Relaxed structures: Ag(001) on W-ended WC(0001) (tungsten carbide structure)

The metal film is strained to fit the substrate, and the learned potential PET-MAD placed it. DFT then relaxed the substrate's upper half and the film's two nearest planes, with the rest of the film rigid.

The strained film alone (44 Ag atoms), relaxed in r2SCAN+rVV10:
44
Lattice="-4.36 7.5518 0 -7.2667 -7.5518 0 0 0 26.6467" pbc="T T F"
Ag -4.197 -4.104 14.598
Ag -2.596 -1.93 14.611
Ag -8.821 -1.189 14.603
Ag -7.296 1.044 14.603
Ag -4.257 6.006 14.595
Ag -6.133 -6.241 14.875
Ag -6.92 -3.364 14.922
Ag -4.572 0.219 14.927
Ag -1.74 0.769 14.915
Ag -5.327 3.123 14.879
Ag -2.471 3.669 14.913
Ag -5.75 -1.58 16.841
Ag -8.001 -5.041 16.943
Ag -3.487 1.917 16.935
Ag -8.932 0.463 16.982
Ag -6.915 3.958 16.979
Ag -4.094 4.615 17.031
Ag -4.484 7.366 17.031
Ag -5.287 -4.35 17.064
Ag -8.51 -2.305 17.066
Ag -2.968 -0.821 17.066
Ag -6.199 1.224 17.066
Ag -6.34 -6.031 19.12
Ag -6.868 -3.285 19.12
Ag -4.094 -2.599 19.12
Ag -10.171 -1.226 19.12
Ag -7.397 -0.539 19.12
Ag -4.622 0.147 19.12
Ag -1.847 0.834 19.12
Ag -7.925 2.207 19.12
Ag -5.151 2.893 19.12
Ag -2.376 3.58 19.12
Ag -5.679 5.639 19.12
Ag -7.991 -5.002 21.158
Ag -5.217 -4.315 21.158
Ag -8.52 -2.256 21.158
Ag -5.745 -1.569 21.158
Ag -2.971 -0.883 21.158
Ag -0.196 -0.196 21.158
Ag -9.048 0.49 21.158
Ag -6.274 1.177 21.158
Ag -3.499 1.864 21.158
Ag -6.802 3.923 21.158
Ag -4.027 4.61 21.158

The substrate's slab alone (36 C and 36 W atoms), relaxed in r2SCAN+rVV10:
72
Lattice="-4.36 7.5518 0 -7.2667 -7.5518 0 0 0 26.6467" pbc="T T F"
C -7.273 -4.195 5.5
C -4.367 -4.195 5.5
C -8.727 -1.677 5.5
C -5.82 -1.677 5.5
C -2.913 -1.677 5.5
C -10.18 0.84 5.5
C -7.273 0.84 5.5
C -4.367 0.84 5.5
C -1.46 0.84 5.5
C -5.82 3.357 5.5
C -2.913 3.357 5.5
C -4.367 5.874 5.5
W -5.817 -5.033 6.59
W -7.27 -2.516 6.59
W -4.363 -2.516 6.59
W -8.723 0.001 6.59
W -5.817 0.001 6.59
W -2.91 0.001 6.59
W -0.003 0.001 6.59
W -7.27 2.518 6.59
W -4.363 2.518 6.59
W -1.457 2.518 6.59
W -5.817 5.036 6.59
W -2.91 5.036 6.59
C -7.267 -4.196 8.089
C -4.36 -4.196 8.089
C -8.72 -1.678 8.089
C -5.813 -1.678 8.089
C -2.907 -1.678 8.089
C -10.173 0.839 8.089
C -7.267 0.839 8.089
C -4.36 0.839 8.089
C -1.453 0.839 8.089
C -5.813 3.356 8.089
C -2.907 3.356 8.089
C -4.36 5.874 8.089
W -5.814 -5.035 9.46
W -7.267 -2.518 9.46
W -4.361 -2.518 9.46
W -8.721 0 9.46
W -5.814 0 9.46
W -2.907 0 9.46
W -0.001 0 9.46
W -7.267 2.517 9.46
W -4.361 2.517 9.46
W -1.454 2.517 9.46
W -5.814 5.034 9.46
W -2.907 5.034 9.46
C -7.268 -4.196 10.905
C -4.362 -4.196 10.905
C -8.722 -1.679 10.905
C -5.815 -1.679 10.905
C -2.908 -1.679 10.905
C -10.175 0.838 10.905
C -7.269 0.838 10.905
C -4.362 0.838 10.905
C -1.455 0.838 10.905
C -5.815 3.355 10.905
C -2.909 3.355 10.905
C -4.362 5.873 10.905
W -5.814 -5.035 12.259
W -7.268 -2.517 12.259
W -4.361 -2.517 12.259
W -8.721 0 12.259
W -5.814 0 12.259
W -2.908 0 12.259
W -0.001 0 12.259
W -7.268 2.517 12.259
W -4.361 2.517 12.259
W -1.454 2.517 12.259
W -5.814 5.034 12.259
W -2.908 5.034 12.259

The strained film alone (44 Ag atoms), relaxed in r2SCAN+rVV10:
44
Lattice="-4.36 7.5518 0 -7.2667 -7.5518 0 0 0 26.6467" pbc="T T F"
Ag -6.772 -6.46 14.46
Ag -7.301 -3.714 14.46
Ag -4.526 -3.027 14.46
Ag -10.604 -1.654 14.46
Ag -7.829 -0.968 14.46
Ag -5.054 -0.281 14.46
Ag -2.28 0.405 14.46
Ag -8.358 1.778 14.46
Ag -5.583 2.465 14.46
Ag -2.808 3.151 14.46
Ag -6.112 5.211 14.46
Ag -8.423 -5.43 16.535
Ag -5.648 -4.743 16.535
Ag -8.951 -2.684 16.535
Ag -6.177 -1.997 16.535
Ag -3.402 -1.311 16.535
Ag -0.628 -0.624 16.535
Ag -9.48 0.062 16.535
Ag -6.705 0.749 16.535
Ag -3.931 1.435 16.535
Ag -7.234 3.495 16.535
Ag -4.459 4.182 16.535
Ag -6.77 -6.458 18.651
Ag -7.298 -3.711 18.651
Ag -4.524 -3.025 18.651
Ag -10.601 -1.652 18.651
Ag -7.827 -0.965 18.651
Ag -5.052 -0.279 18.651
Ag -2.278 0.408 18.651
Ag -8.355 1.781 18.651
Ag -5.581 2.467 18.651
Ag -2.806 3.154 18.651
Ag -6.109 5.213 18.651
Ag -8.421 -5.428 20.688
Ag -5.647 -4.741 20.688
Ag -8.95 -2.682 20.688
Ag -6.175 -1.995 20.688
Ag -3.401 -1.309 20.688
Ag -0.626 -0.622 20.688
Ag -9.478 0.064 20.688
Ag -6.704 0.751 20.688
Ag -3.929 1.438 20.688
Ag -7.232 3.497 20.688
Ag -4.458 4.184 20.688
